Relaxed structures from a DFT study of interstitial O in amorphous InGaZnO4 of low density (4.75 g/cm³)

They can include metastable forms and reference structures, such as a clean host or a free molecule. Learned potentials proposed many of the starting structures, and made any amorphous part.

A periodic cell (24 Ga, 24 In, 97 O and 24 Zn atoms, charge -1, net moment 1 μB), relaxed in r2SCAN:
169
Lattice="13.6523 0 0 0 13.6523 0 0 0 13.6523" pbc="T T T"
In 5.719 2.542 0.049
In 10.873 9.654 0.077
Zn 7.812 5.114 0.195
In 12.728 12.821 0.294
O 6.133 0.556 0.411
O 11.355 7.717 0.413
O 1.769 3.714 0.672
O 9.685 5.071 0.662
O 1.778 6.353 0.749
O 12.475 10.776 0.708
In 2.155 1.667 0.823
O 8.764 9.601 0.767
O 7.472 7.013 1.057
Zn 9.432 13.51 1.147
O 6.591 4.021 1.206
In 5.29 7.7 1.153
Ga 0.569 5.059 1.336
Ga 7.409 10.794 1.31
O 3.49 8.771 1.475
O 4.117 2.078 1.589
O 11.302 13.642 1.555
O 0.421 8.69 1.736
Ga 1.981 7.773 1.874
Zn 5.017 0.233 1.973
O 8.294 12.107 2.155
O 3.727 12.481 2.186
In 12.22 7.74 2.307
O 6.089 9.899 2.271
Ga 13.59 10.426 2.276
O 13.622 12.361 2.435
Ga 9.836 5.007 2.474
O 13.197 5.953 2.605
In 4.003 10.455 2.567
O 8.996 1.01 2.702
Zn 8.372 7.25 2.711
O 1.733 1.312 2.906
Zn 10.668 1.816 2.922
O 1.335 4.012 2.94
Ga 6.395 4.474 2.947
O 10.38 6.776 2.978
O 1.793 10.649 3.066
In 1.892 12.901 3.126
O 10.788 3.687 3.179
O 5.464 7.404 3.235
In 3.262 3.178 3.332
O 8.066 5.315 3.315
Zn 12.066 13.135 3.347
O 4.575 4.852 3.404
O 12.239 9.642 3.379
O 6.243 0.345 3.475
Ga 7.953 13.363 3.461
O 2.263 6.905 3.557
Zn 6.634 8.96 3.877
O 12.226 1.364 3.971
Ga 4.042 6.559 4.062
In 0.417 2.338 4.294
O 6.794 3.316 4.326
O 8.401 8.175 4.34
In 0.512 5.901 4.445
O 4.182 1.823 4.638
Ga 6.005 1.698 4.668
O 3.852 9.969 4.69
Ga 2.132 10.57 4.911
Zn 11.312 3.897 5.054
In 10.305 7.156 5.07
O 11.49 12.575 5.138
O 8.237 12.721 5.145
O 13.256 4.104 5.183
O 12.456 7.286 5.207
Zn 12.695 9.395 5.191
O 2.177 12.422 5.157
O 2.179 3.282 5.486
In 7.985 4.639 5.532
O 9.981 5.191 5.653
O 6.369 9.424 5.724
O 4.014 7.172 5.797
O 0.91 9.687 5.841
Ga 9.854 12.189 5.837
O 0.325 0.904 5.915
Ga 4.631 8.953 6.064
Zn 7.588 7.864 6.227
In 11.91 0.783 6.253
Ga 3.527 2.288 6.32
O 6.452 1.387 6.378
O 11.032 2.595 6.419
O 1 6.065 6.531
O 6.887 6.097 6.539
Ga 1.575 13.405 6.613
Zn 0.831 4.026 6.789
O 9.497 7.867 6.812
O 9.513 10.719 6.836
In 7.706 0.014 7.132
O 9.825 0.031 7.065
O 12.243 9.361 7.095
O 4.797 3.261 7.221
O 8.148 3.528 7.278
In 13.035 7.312 7.309
Zn 7.647 10.204 7.261
O 2.796 0.943 7.35
In 2.641 7.225 7.506
O 3.886 8.973 7.736
Ga 6.534 2.771 7.829
Zn 9.981 3.42 7.764
In 0.526 10.187 7.892
O 6.931 11.913 7.879
O 0.968 12.234 7.87
O 7.012 8.576 8.196
O 0.97 8.208 8.347
In 10.954 10.495 8.381
O 12.267 0.68 8.544
O 0.701 3.247 8.528
Ga 9.891 7.418 8.491
In 6.738 6.333 8.605
O 11.542 6.545 8.563
O 7.234 1.343 8.835
Zn 4.204 4.29 8.759
O 2.874 5.631 8.77
Zn 10.361 0.21 8.898
Zn 1.989 1.693 8.977
O 11.161 3.669 9.233
O 6.162 4.292 9.241
Zn 5.274 8.958 9.183
Zn 12.699 2.466 9.391
O 8.727 6.288 9.382
O 12.817 10.857 9.353
O 10.079 8.952 9.488
Zn 1.395 4.82 9.618
O 10.137 12.01 9.557
In 13.312 12.811 9.619
O 3.299 2.867 9.763
In 6.519 11.836 9.842
Ga 11.633 5.276 9.945
O 5.44 7.151 10.007
O 1.156 0.415 10.232
O 5.042 10.484 10.37
O 13.367 5.283 10.526
O 9.842 0.899 10.594
In 7.89 1.372 10.792
Ga 9.245 9.659 10.943
O 7.707 10.553 10.986
Zn 6.307 4.129 11.158
Ga 8.927 6.305 11.209
O 6.62 13.379 11.204
O 13.395 2.565 11.39
Ga 3.174 3.099 11.528
O 10.634 5.712 11.462
In 10.341 12.689 11.543
O 1.97 4.552 11.776
Zn 5.569 6.881 11.838
O 12.418 13.056 11.818
Ga 0.753 1.088 11.885
Ga 0.102 4.261 12.038
O 7.384 5.664 11.992
O 8.976 8.038 11.953
Zn 5.981 10.17 12.009
O 10.421 10.596 12.011
O 7.213 2.726 12.132
O 4.679 3.752 12.322
O 2.524 1.654 12.403
O 6.179 8.536 12.971
Ga 7.002 13.028 12.973
O 8.86 13.216 13.013
Zn 3.014 5.41 13.26
Zn 11.233 5.852 13.363
O 4.628 6.354 13.39
Ga 7.948 8.261 13.446
O 6.414 11.382 13.521
O 0.649 0.456 13.636
O 12.96 4.879 13.566

A periodic cell (24 Ga, 24 In, 97 O and 24 Zn atoms, charge -1, net moment 1 μB), relaxed in HSE06:
169
Lattice="13.6523 0 0 0 13.6523 0 0 0 13.6523" pbc="T T T"
In 5.728 2.542 0.037
In 10.875 9.668 0.075
Zn 7.812 5.119 0.198
In 12.737 12.815 0.284
O 6.107 0.562 0.392
O 11.349 7.742 0.422
O 9.683 5.085 0.663
O 12.468 10.782 0.711
O 1.57 3.599 0.755
O 1.772 6.332 0.785
O 8.769 9.61 0.773
In 2.145 1.619 0.853
O 7.466 7.025 1.05
In 5.29 7.72 1.14
O 6.585 4.015 1.2
Zn 9.448 13.495 1.157
Ga 0.535 5.057 1.341
Ga 7.408 10.799 1.312
O 3.482 8.765 1.481
O 11.327 13.647 1.542
O 4.1 2.083 1.585
O 0.421 8.686 1.726
Ga 1.974 7.769 1.895
Zn 5.013 0.234 1.975
O 8.287 12.107 2.164
O 3.728 12.465 2.2
In 12.22 7.739 2.3
O 6.083 9.908 2.267
Ga 13.587 10.417 2.273
O 13.632 12.341 2.445
Ga 9.841 5 2.472
O 13.206 5.965 2.622
In 3.999 10.445 2.572
O 9.027 0.99 2.713
Zn 8.384 7.23 2.705
O 1.737 1.27 2.922
Zn 10.706 1.813 2.876
Ga 6.401 4.466 2.941
O 1.361 3.984 2.95
O 10.392 6.766 2.981
O 1.794 10.635 3.074
In 1.895 12.873 3.137
O 10.8 3.681 3.151
O 5.442 7.409 3.21
In 3.276 3.178 3.325
O 8.071 5.302 3.298
O 4.585 4.847 3.407
O 12.251 9.618 3.376
Zn 12.091 13.145 3.352
O 6.259 0.37 3.465
Ga 7.961 13.367 3.467
O 2.255 6.891 3.564
Zn 6.632 8.953 3.87
O 12.253 1.372 3.961
Ga 4.039 6.554 4.054
In 0.439 2.332 4.296
O 6.8 3.326 4.331
O 8.396 8.159 4.332
In 0.498 5.899 4.462
O 4.197 1.846 4.639
Ga 6.016 1.707 4.67
O 3.85 9.965 4.687
Ga 2.136 10.566 4.916
Zn 11.316 3.867 5.034
In 10.302 7.132 5.067
O 13.263 4.098 5.17
O 12.443 7.283 5.23
Zn 12.703 9.381 5.196
O 2.183 12.412 5.162
O 11.47 12.608 5.15
O 8.231 12.728 5.151
O 2.179 3.262 5.494
In 7.981 4.638 5.538
O 9.972 5.17 5.616
O 6.362 9.416 5.716
O 4.005 7.17 5.785
O 0.904 9.709 5.849
O 0.329 0.882 5.911
Ga 9.843 12.21 5.858
Ga 4.63 8.944 6.056
Zn 7.593 7.866 6.225
In 11.924 0.783 6.251
Ga 3.529 2.278 6.321
O 6.463 1.397 6.375
O 11.039 2.576 6.414
O 0.985 6.073 6.533
O 6.897 6.094 6.543
Ga 1.581 13.393 6.618
Zn 0.822 4.02 6.776
O 9.508 7.846 6.803
O 9.521 10.735 6.852
In 7.688 0.019 7.14
O 9.791 0.038 7.085
O 12.247 9.366 7.109
O 4.785 3.231 7.254
O 8.147 3.532 7.278
In 13.036 7.324 7.319
Zn 7.638 10.226 7.259
O 2.796 0.936 7.354
In 2.635 7.224 7.503
O 3.879 8.961 7.72
Ga 6.537 2.779 7.832
Zn 9.989 3.41 7.75
In 0.525 10.193 7.895
O 6.917 11.931 7.894
O 0.988 12.226 7.884
O 7.009 8.585 8.178
O 0.974 8.221 8.331
In 10.961 10.492 8.391
O 0.675 3.219 8.504
Ga 9.9 7.426 8.486
O 12.275 0.658 8.554
In 6.748 6.347 8.598
O 11.551 6.553 8.565
O 7.217 1.352 8.838
Zn 4.209 4.301 8.767
O 2.87 5.64 8.754
Zn 10.376 0.175 8.905
Zn 1.986 1.688 8.98
O 11.157 3.677 9.235
O 6.166 4.306 9.233
Zn 5.26 8.959 9.172
O 12.825 10.87 9.346
Zn 12.687 2.463 9.393
O 8.725 6.313 9.377
O 10.078 8.956 9.486
Zn 1.425 4.747 9.605
O 10.149 11.987 9.576
In 13.328 12.807 9.633
O 3.176 2.972 9.799
In 6.493 11.834 9.845
Ga 11.647 5.279 9.94
O 5.45 7.152 9.987
O 1.165 0.404 10.249
O 5.029 10.487 10.371
O 13.382 5.254 10.51
O 9.826 0.877 10.591
In 7.889 1.361 10.78
Ga 9.237 9.666 10.936
O 7.69 10.541 10.953
Zn 6.342 4.116 11.147
Ga 8.932 6.319 11.198
O 6.631 13.37 11.199
O 13.422 2.563 11.414
O 10.637 5.73 11.443
In 10.333 12.686 11.549
Ga 3.17 3.139 11.579
O 1.965 4.583 11.839
Zn 5.628 6.918 11.823
O 12.392 13.03 11.831
Ga 0.793 1.097 11.895
O 8.965 8.045 11.95
Ga 0.095 4.27 12.047
O 7.397 5.668 11.983
Zn 5.978 10.19 12.013
O 10.39 10.596 12.025
O 7.235 2.707 12.124
O 4.722 3.731 12.296
O 2.534 1.684 12.438
O 6.195 8.558 12.978
Ga 7.006 13.04 12.973
O 8.862 13.21 13.022
Zn 2.964 5.618 13.145
Zn 11.218 5.876 13.349
O 4.622 6.416 13.349
O 12.947 4.929 13.549
Ga 7.96 8.275 13.453
O 6.429 11.395 13.521
O 0.696 0.387 13.614

A periodic cell (24 Ga, 24 In, 97 O and 24 Zn atoms, charge -2), relaxed in r2SCAN:
169
Lattice="13.6523 0 0 0 13.6523 0 0 0 13.6523" pbc="T T T"
In 5.674 2.586 0.059
In 10.879 9.703 0.119
Zn 7.805 5.131 0.194
In 12.794 12.751 0.229
O 1.013 3.428 0.32
O 6.072 0.598 0.416
O 11.262 7.755 0.445
O 12.599 10.697 0.631
O 9.667 5.077 0.667
In 2.052 1.753 0.823
O 8.759 9.646 0.781
O 1.92 6.104 0.868
O 7.489 7.039 1.058
In 5.316 7.722 1.147
Zn 9.451 13.511 1.13
O 6.577 4.052 1.217
Ga 7.38 10.818 1.299
Ga 0.533 4.907 1.359
O 3.484 8.72 1.472
O 11.31 13.453 1.472
O 4.041 2.166 1.581
O 0.476 8.596 1.696
Ga 2.012 7.642 1.875
Zn 4.953 0.282 1.978
O 8.254 12.14 2.138
Ga 13.645 10.359 2.235
O 3.732 12.473 2.208
In 12.256 7.676 2.272
O 6.073 9.898 2.256
O 13.629 12.31 2.422
Ga 9.839 5.029 2.475
O 13.218 5.906 2.627
In 3.978 10.429 2.552
O 9.028 1.003 2.693
Zn 8.39 7.269 2.718
O 1.709 1.311 2.904
O 1.337 4.04 3.046
Ga 6.412 4.489 2.967
O 10.386 6.784 2.989
O 1.805 10.617 3.044
Zn 10.604 1.875 3.102
In 1.872 12.901 3.089
O 10.78 3.737 3.243
O 5.492 7.405 3.232
O 8.073 5.34 3.331
O 12.286 9.589 3.33
Zn 12.058 13.125 3.283
O 6.237 0.402 3.446
In 3.241 3.216 3.38
Ga 7.934 13.389 3.447
O 4.609 4.852 3.459
O 2.307 6.898 3.597
O 12.239 1.348 3.927
Zn 6.636 8.97 3.872
Ga 4.081 6.564 4.085
In 0.412 2.368 4.295
O 6.841 3.316 4.33
O 8.414 8.209 4.343
In 0.601 5.758 4.42
O 4.188 1.839 4.645
Ga 6.009 1.723 4.679
O 3.85 9.972 4.687
Ga 2.127 10.573 4.896
Zn 11.318 3.963 5.126
In 10.318 7.185 5.077
O 2.15 12.424 5.13
O 11.468 12.6 5.099
O 8.228 12.759 5.134
O 12.451 7.268 5.214
Zn 12.718 9.344 5.156
O 13.236 4.066 5.298
O 2.193 3.285 5.546
In 8.004 4.649 5.551
O 9.982 5.235 5.712
O 6.366 9.448 5.713
O 4.053 7.176 5.821
O 0.913 9.682 5.825
Ga 9.845 12.2 5.815
O 0.316 0.921 5.916
Ga 4.632 8.969 6.069
In 11.907 0.79 6.242
Zn 7.607 7.892 6.23
Ga 3.537 2.278 6.34
O 10.875 2.531 6.326
O 6.456 1.402 6.387
O 1.026 6.056 6.514
O 6.892 6.123 6.519
Ga 1.562 13.406 6.598
O 9.511 7.884 6.831
O 9.499 10.725 6.807
Zn 0.864 4.021 6.86
In 7.722 0.041 7.142
O 9.831 0 7.083
O 12.236 9.357 7.07
O 4.805 3.272 7.225
Zn 7.633 10.233 7.249
O 2.811 0.912 7.343
O 8.147 3.554 7.31
In 13.041 7.285 7.285
In 2.64 7.215 7.505
O 3.866 8.991 7.733
Ga 6.533 2.793 7.849
Zn 9.994 3.391 7.777
O 0.95 12.229 7.847
In 0.503 10.183 7.868
O 6.923 11.942 7.874
O 6.995 8.608 8.177
O 0.962 8.204 8.332
In 10.941 10.495 8.355
Ga 9.93 7.404 8.498
O 12.276 0.692 8.551
O 0.759 3.227 8.588
In 6.726 6.353 8.581
O 11.579 6.529 8.6
O 7.238 1.362 8.848
Zn 4.175 4.28 8.769
O 2.841 5.615 8.775
Zn 10.385 0.195 8.909
Zn 2.042 1.675 8.993
O 11.203 3.653 9.212
O 6.15 4.322 9.242
Zn 5.265 8.991 9.166
O 12.799 10.863 9.328
O 8.707 6.315 9.362
Zn 12.756 2.465 9.475
O 10.092 8.954 9.488
O 10.106 11.991 9.56
In 13.314 12.813 9.629
Zn 1.366 4.851 9.712
O 3.422 2.776 9.773
In 6.522 11.865 9.84
Ga 11.672 5.241 9.994
O 5.431 7.182 9.977
O 1.22 0.359 10.221
O 5.045 10.508 10.365
O 9.833 0.901 10.589
O 13.359 5.163 10.651
In 7.886 1.386 10.812
Ga 9.257 9.68 10.935
O 7.714 10.574 10.97
Zn 6.297 4.151 11.156
Ga 8.906 6.327 11.185
O 6.593 13.404 11.206
O 13.463 2.494 11.417
O 10.59 5.707 11.441
Ga 3.209 3.101 11.52
In 10.315 12.695 11.548
O 2.037 4.58 11.7
Zn 5.631 6.951 11.807
O 12.396 13.002 11.773
Ga 0.882 1.054 11.879
O 8.97 8.057 11.937
O 7.372 5.69 11.988
Zn 5.996 10.2 11.999
O 10.394 10.617 12.045
O 7.191 2.744 12.14
O 4.682 3.82 12.334
Ga 0.181 4.136 12.267
O 2.627 1.641 12.418
O 6.22 8.581 12.974
Ga 6.961 13.076 12.985
O 8.817 13.274 13.001
Zn 3.035 5.544 13.069
Zn 11.191 5.907 13.329
O 4.637 6.451 13.327
O 12.917 5.139 13.54
Ga 7.986 8.289 13.455
O 6.389 11.418 13.515
O 0.787 0.282 13.575

A periodic cell (24 Ga, 24 In, 97 O and 24 Zn atoms, charge -2), relaxed in HSE06:
169
Lattice="13.6523 0 0 0 13.6523 0 0 0 13.6523" pbc="T T T"
In 5.687 2.577 0.049
In 10.881 9.7 0.106
Zn 7.806 5.132 0.198
In 12.781 12.784 0.248
O 1.017 3.436 0.331
O 6.066 0.596 0.399
O 11.283 7.771 0.455
O 9.667 5.088 0.669
O 12.552 10.74 0.657
In 2.043 1.763 0.828
O 8.761 9.644 0.783
O 1.892 6.137 0.858
O 7.475 7.044 1.054
In 5.3 7.724 1.132
Zn 9.462 13.499 1.147
O 6.58 4.033 1.212
Ga 7.388 10.821 1.307
Ga 0.534 4.919 1.357
O 3.482 8.734 1.472
O 11.333 13.542 1.5
O 4.031 2.166 1.575
O 0.467 8.618 1.684
Ga 2.001 7.666 1.871
Zn 4.957 0.28 1.975
Ga 13.632 10.368 2.235
O 8.264 12.133 2.155
O 3.732 12.465 2.212
In 12.259 7.682 2.281
O 6.072 9.923 2.265
O 13.635 12.31 2.436
Ga 9.846 5.017 2.473
O 13.241 5.929 2.635
In 3.978 10.43 2.557
O 9.039 0.995 2.704
Zn 8.395 7.244 2.713
O 1.707 1.299 2.898
Zn 10.667 1.849 2.991
O 1.36 4.037 3.044
Ga 6.419 4.475 2.959
O 10.394 6.771 2.99
O 1.804 10.622 3.042
In 1.88 12.897 3.084
O 10.794 3.713 3.198
O 5.474 7.418 3.205
O 8.077 5.32 3.315
O 12.292 9.581 3.332
Zn 12.09 13.136 3.317
O 6.25 0.412 3.442
In 3.256 3.219 3.366
O 4.617 4.853 3.446
Ga 7.945 13.39 3.455
O 2.308 6.893 3.577
O 12.262 1.361 3.939
Zn 6.635 8.971 3.869
Ga 4.08 6.566 4.065
In 0.437 2.355 4.303
O 6.835 3.325 4.338
O 8.403 8.185 4.338
In 0.625 5.732 4.409
O 4.196 1.86 4.637
Ga 6.014 1.724 4.676
O 3.842 9.976 4.685
Ga 2.125 10.582 4.89
Zn 11.318 3.915 5.086
In 10.305 7.156 5.075
O 2.155 12.43 5.12
O 11.454 12.627 5.134
O 8.224 12.759 5.143
O 12.417 7.284 5.236
Zn 12.717 9.341 5.166
O 13.247 4.058 5.27
O 2.191 3.268 5.546
In 7.995 4.644 5.558
O 9.972 5.201 5.66
O 6.356 9.436 5.712
O 4.037 7.175 5.798
O 0.903 9.716 5.825
Ga 9.833 12.223 5.85
O 0.323 0.902 5.919
Ga 4.622 8.961 6.06
In 11.923 0.794 6.249
Zn 7.601 7.885 6.232
Ga 3.541 2.273 6.335
O 6.454 1.405 6.381
O 10.93 2.535 6.361
O 1.01 6.061 6.495
O 6.9 6.111 6.536
Ga 1.573 13.395 6.599
Zn 0.856 4.017 6.848
O 9.511 7.854 6.826
O 9.506 10.742 6.838
In 7.691 0.041 7.149
O 9.787 0.022 7.103
O 12.242 9.367 7.091
O 4.799 3.259 7.231
O 2.813 0.91 7.339
O 8.149 3.546 7.305
In 13.034 7.293 7.28
Zn 7.625 10.245 7.256
In 2.632 7.204 7.489
O 3.857 8.967 7.718
Ga 6.531 2.8 7.847
Zn 10.001 3.395 7.775
In 0.507 10.182 7.869
O 6.907 11.951 7.893
O 0.975 12.217 7.852
O 6.986 8.609 8.168
O 0.963 8.203 8.303
In 10.955 10.488 8.374
Ga 9.934 7.409 8.499
O 12.284 0.672 8.561
O 0.75 3.224 8.582
In 6.734 6.361 8.587
O 11.584 6.537 8.602
O 7.212 1.367 8.845
Zn 4.175 4.277 8.77
O 2.831 5.612 8.752
Zn 10.395 0.173 8.915
Zn 2.045 1.671 8.995
O 11.197 3.666 9.229
O 6.153 4.33 9.234
Zn 5.245 8.98 9.164
O 12.821 10.87 9.33
O 8.706 6.333 9.367
Zn 12.748 2.472 9.478
O 10.088 8.955 9.491
O 10.144 11.978 9.577
In 13.331 12.807 9.629
Zn 1.373 4.832 9.716
O 3.395 2.797 9.788
In 6.49 11.855 9.846
Ga 11.678 5.252 10.001
O 5.437 7.174 9.974
O 1.216 0.353 10.235
O 5.027 10.504 10.371
O 9.809 0.876 10.59
O 13.361 5.158 10.658
In 7.877 1.374 10.79
Ga 9.242 9.678 10.933
O 7.693 10.556 10.941
Zn 6.315 4.134 11.149
Ga 8.905 6.335 11.186
O 6.612 13.386 11.204
O 13.467 2.491 11.428
O 10.591 5.729 11.437
Ga 3.212 3.104 11.538
In 10.318 12.69 11.553
O 2.038 4.58 11.71
Zn 5.645 6.955 11.807
O 12.38 12.995 11.803
Ga 0.886 1.055 11.889
O 8.952 8.059 11.942
O 7.378 5.684 11.983
Zn 5.988 10.209 12.009
O 7.202 2.719 12.125
O 10.368 10.61 12.051
O 4.705 3.79 12.324
Ga 0.179 4.132 12.273
O 2.619 1.649 12.43
O 6.214 8.586 12.982
Ga 6.977 13.078 12.985
O 8.833 13.247 13.018
Zn 2.997 5.598 13.055
Zn 11.194 5.914 13.329
O 4.617 6.467 13.314
O 12.913 5.125 13.546
Ga 7.977 8.297 13.462
O 6.411 11.422 13.518
O 0.783 0.29 13.584

A periodic cell (24 Ga, 24 In, 96 O and 24 Zn atoms), relaxed in r2SCAN:
168
Lattice="13.6523 0 0 0 13.6523 0 0 0 13.6523" pbc="T T T"
O 0.511 0.621 0.043
In 5.713 2.534 -0.001
In 10.925 9.64 0.064
Zn 7.829 5.084 0.161
In 12.732 12.822 0.325
O 6.129 0.558 0.383
O 11.399 7.697 0.414
O 9.706 5.045 0.628
O 1.806 6.358 0.713
O 12.537 10.759 0.686
O 8.816 9.594 0.758
In 1.997 1.84 0.891
O 7.521 6.995 1.03
In 5.362 7.724 1.15
O 6.577 4.017 1.165
Zn 9.413 13.473 1.15
Ga 0.563 5.113 1.256
Ga 7.434 10.767 1.289
O 4.056 2.076 1.519
O 3.517 8.726 1.488
O 11.282 13.595 1.594
O 0.441 8.645 1.776
Zn 4.988 0.24 1.923
O 1.558 3.674 1.894
Ga 2.008 7.748 1.896
O 6.112 9.831 2.228
O 8.295 12.069 2.17
O 3.745 12.451 2.176
In 12.23 7.713 2.32
Ga 13.614 10.405 2.271
Ga 9.848 4.947 2.44
O 13.636 12.347 2.442
O 13.27 5.918 2.607
In 4.031 10.434 2.554
O 8.968 0.99 2.686
Zn 8.416 7.21 2.686
Zn 10.676 1.742 2.864
Ga 6.399 4.449 2.911
O 1.73 1.276 2.976
O 10.423 6.707 2.97
O 10.8 3.617 3.123
O 1.809 10.624 3.053
In 1.92 12.865 3.116
O 5.498 7.349 3.226
In 3.252 3.159 3.273
O 8.088 5.275 3.279
O 6.217 0.33 3.44
O 4.571 4.816 3.384
O 12.242 9.636 3.36
Zn 12.053 13.053 3.375
Ga 7.926 13.345 3.446
O 2.274 6.795 3.535
Zn 6.666 8.913 3.854
O 12.181 1.289 4.002
Ga 4.071 6.518 4.058
In 0.388 2.182 4.337
O 6.793 3.299 4.295
O 8.434 8.131 4.315
In 0.466 6.022 4.497
Ga 6.006 1.68 4.639
O 4.186 1.818 4.602
O 3.865 9.938 4.665
Ga 2.15 10.548 4.902
Zn 11.341 3.827 4.981
O 13.318 4.082 4.965
In 10.31 7.097 5.06
O 8.217 12.723 5.139
O 12.459 7.307 5.199
Zn 12.664 9.449 5.186
O 2.208 12.398 5.158
O 11.488 12.5 5.163
O 2.17 3.285 5.309
In 7.991 4.62 5.491
O 10.011 5.121 5.635
O 6.392 9.405 5.691
O 4.006 7.163 5.777
O 0.901 9.692 5.822
Ga 9.825 12.167 5.826
O 0.305 0.82 5.948
Ga 4.657 8.937 6.042
Zn 7.614 7.856 6.21
In 11.881 0.728 6.277
Ga 3.518 2.308 6.258
O 6.432 1.389 6.359
O 11.191 2.626 6.456
O 6.908 6.084 6.506
O 0.959 6.043 6.556
Ga 1.614 13.373 6.619
Zn 0.753 3.997 6.65
O 9.52 7.842 6.788
O 9.502 10.705 6.835
O 9.819 0.029 7.049
In 7.689 0.018 7.12
O 12.248 9.382 7.085
O 4.754 3.246 7.237
O 8.155 3.501 7.23
Zn 7.638 10.201 7.246
O 2.77 0.999 7.324
In 13.036 7.352 7.329
In 2.654 7.245 7.504
Zn 10.003 3.469 7.681
O 3.914 8.975 7.712
Ga 6.531 2.77 7.8
In 0.543 10.208 7.88
O 6.931 11.911 7.865
O 1.054 12.229 7.917
O 7.033 8.562 8.169
O 0.99 8.235 8.331
O 0.603 3.182 8.351
In 10.955 10.511 8.37
O 12.256 0.627 8.545
O 11.55 6.558 8.542
Ga 9.897 7.429 8.478
In 6.763 6.325 8.573
O 7.227 1.347 8.821
Zn 4.212 4.314 8.764
O 2.886 5.659 8.75
Zn 10.342 0.172 8.894
Zn 1.915 1.697 8.948
O 11.131 3.692 9.207
O 6.164 4.276 9.203
Zn 5.298 8.952 9.165
Zn 12.625 2.45 9.306
O 12.819 10.879 9.33
Zn 1.403 4.679 9.409
O 8.749 6.283 9.365
O 10.101 8.955 9.474
O 10.104 11.986 9.573
In 13.355 12.811 9.635
O 2.976 3.104 9.784
In 6.559 11.825 9.836
Ga 11.675 5.278 9.899
O 5.46 7.134 9.971
O 1.162 0.448 10.273
O 13.45 5.284 10.403
O 5.079 10.469 10.358
O 9.864 0.893 10.588
In 7.911 1.371 10.773
Ga 9.29 9.675 10.936
O 7.741 10.547 10.992
Zn 6.365 4.116 11.117
Ga 8.989 6.302 11.186
O 6.643 13.377 11.189
O 13.357 2.617 11.304
O 10.706 5.72 11.436
In 10.37 12.695 11.548
Ga 3.115 3.176 11.577
Zn 5.702 6.916 11.799
O 12.458 13.09 11.833
Ga 0.646 1.135 11.901
Ga 0.1 4.305 11.941
O 9.043 8.033 11.939
O 7.437 5.66 11.955
Zn 6.012 10.174 12.001
O 10.474 10.6 12.008
O 7.262 2.731 12.124
O 1.952 4.572 12.064
O 4.723 3.706 12.213
O 2.384 1.796 12.492
O 6.253 8.545 12.957
Ga 7.015 13.024 12.96
O 8.876 13.195 13.01
Zn 3.06 5.718 13.089
Zn 11.24 5.849 13.348
O 4.732 6.389 13.348
Ga 8.018 8.252 13.433
O 12.996 4.851 13.522
O 6.43 11.38 13.52
